Relaxed structures: In0.4375Al0.5625As0.4375P0.5625/InP on In0.4375Al0.5625As0.4375P0.5625(110)

Each layer is strained to the substrate's lattice, and an alloy is one quasirandom cell.

Bulk In0.4375Al0.5625As0.4375P0.5625, strained in its (110) plane (9 Al, 7 As, 7 In and 9 P atoms), relaxed in r2SCAN+rVV10:
32
Lattice="8.1119 0 0 0 11.472 0 0 0 8.0996" pbc="T T T"
P 6.061 4.199 0.901
In 8.11 5.668 0.928
As 1.95 9.994 0.894
Al 0.033 0.047 0.975
In 4.014 0.129 0.974
As 2.055 4.08 1.015
In 4.06 5.732 0.981
As 6.155 10.116 1.007
As 0.1 1.374 3.059
Al 2.06 2.851 3.147
In 6.07 2.9 3.093
As 8.094 7.028 3.148
In 2.055 8.587 3.092
In 6.05 8.627 3.134
P 3.967 1.46 3.159
P 4.068 7.053 3.154
Al 8.087 0.013 5.093
Al 4.074 0.096 5.095
P 2.038 4.292 5.078
Al 0.026 5.632 5.135
Al 4.031 5.689 5.097
P 6.058 10.252 5.075
P 6.075 4.396 5.187
As 2.048 10.147 5.183
P 4.069 1.564 6.957
Al 2.066 2.848 6.992
Al 6.045 2.899 7.039
P 0.097 7.147 6.954
P 3.962 7.165 6.969
Al 2.025 8.541 7.024
In 6.089 8.592 6.996
As 8.098 1.49 7.058

Bulk InP, strained in its (110) plane (InP), relaxed in r2SCAN+rVV10:
{"group": "Imm2", "cell": {"a": 4.056, "b": 4.241, "c": 5.736}, "sites": [["In", "2a", 0, 0, 0.0043], ["P", "2b", 0, 0.5, 0.2457]]}

A superlattice of the two layers (18 Al, 14 As, 46 In and 50 P atoms), relaxed in r2SCAN:
128
Lattice="8.1119 0 0 0 11.472 0 0 0 33.1649" pbc="T T T"
Al 0.016 0.074 1.008
P 6.067 4.252 1.005
In 8.096 5.717 0.994
In 4.077 5.774 1.046
As 1.941 10.077 1.002
As 6.162 10.123 1.009
In 4.031 0.134 1.058
As 2.051 4.17 1.138
As 0.093 1.415 3.091
P 3.971 1.503 3.22
Al 2.056 2.886 3.221
In 6.071 2.94 3.175
P 4.072 7.102 3.214
As 8.093 7.075 3.214
In 2.055 8.62 3.161
In 6.055 8.67 3.168
Al 8.085 0.055 5.129
P 2.038 4.332 5.144
P 6.058 10.295 5.114
Al 4.075 0.138 5.152
Al 0.026 5.673 5.196
Al 4.03 5.733 5.153
As 2.047 10.194 5.244
P 6.074 4.444 5.257
P 4.07 1.605 7.016
P 0.098 7.19 7.013
P 3.959 7.211 7.02
In 6.089 8.635 7.041
As 8.097 1.532 7.095
Al 2.067 2.887 7.051
Al 6.044 2.942 7.1
Al 2.023 8.584 7.082
Al 0.033 0.085 9.105
In 4.013 0.162 9.128
P 6.06 4.243 9.06
In 8.11 5.712 9.088
In 4.059 5.776 9.128
As 1.946 10.032 9.056
As 2.055 4.122 9.168
As 6.157 10.154 9.158
As 0.102 1.406 11.185
In 6.071 2.933 11.244
P 3.967 1.493 11.314
Al 2.06 2.884 11.291
P 4.067 7.107 11.292
As 8.094 7.071 11.311
In 2.052 8.636 11.266
In 6.053 8.677 11.298
Al 8.089 0.053 13.218
P 2.045 4.334 13.207
Al 4.029 5.732 13.219
Al 4.07 0.141 13.256
P 6.067 4.439 13.33
Al 0.027 5.67 13.293
P 6.058 10.292 13.256
As 2.046 10.187 13.369
P 4.063 1.586 15.137
As 8.103 1.594 15.115
Al 2.078 2.921 15.14
P 0.1 7.186 15.113
P 3.956 7.181 15.098
Al 6.032 2.944 15.181
Al 2.033 8.571 15.214
In 6.079 8.603 15.163
P 2.035 4.188 17.134
P 2.035 9.926 17.149
In 4.036 0.017 17.174
P 6.077 4.227 17.155
In 0.016 5.708 17.19
In 4.04 5.72 17.193
In 0.021 11.467 17.207
P 6.078 10.009 17.257
P 0.007 1.364 19.339
P 4.05 1.365 19.321
In 6.084 2.848 19.295
In 2.029 2.855 19.303
P 0.002 7.094 19.314
P 4.054 7.095 19.322
In 2.029 8.591 19.311
In 6.082 8.584 19.345
P 2.027 4.234 21.433
P 6.085 4.227 21.427
In 4.057 5.714 21.447
In 8.111 5.716 21.44
P 2.027 9.968 21.436
In 4.055 11.453 21.443
P 6.085 9.97 21.461
In 0.001 11.456 21.461
P 0.001 1.367 23.584
P 4.056 1.369 23.562
In 2.028 2.852 23.561
In 6.085 2.851 23.559
P 0 7.101 23.562
P 4.057 7.099 23.572
In 2.029 8.584 23.559
In 6.084 8.585 23.577
P 2.028 4.232 25.69
P 6.084 4.234 25.684
In 0.001 5.715 25.681
In 4.055 5.716 25.698
P 2.03 9.975 25.678
P 6.083 9.978 25.69
In 0.002 11.46 25.714
In 4.055 11.463 25.687
P 0.001 1.374 27.844
P 4.056 1.376 27.809
In 2.028 2.86 27.823
In 6.085 2.856 27.812
P 0.002 7.103 27.799
P 4.055 7.092 27.83
In 2.031 8.584 27.792
In 6.082 8.58 27.798
P 6.093 4.233 29.942
In 8.108 5.728 29.924
P 2.026 9.983 29.902
P 6.088 9.974 29.907
In 4.061 11.452 29.925
P 2.02 4.24 29.955
In 4.06 5.716 29.969
In 8.109 11.461 29.974
P 4.061 1.39 32.028
P 8.111 7.11 32.045
In 2.02 8.602 32.014
In 6.095 8.618 32.037
In 2.012 2.825 32.059
In 6.1 2.846 32.065
P 4.06 7.137 32.078
P 8.107 1.314 32.156
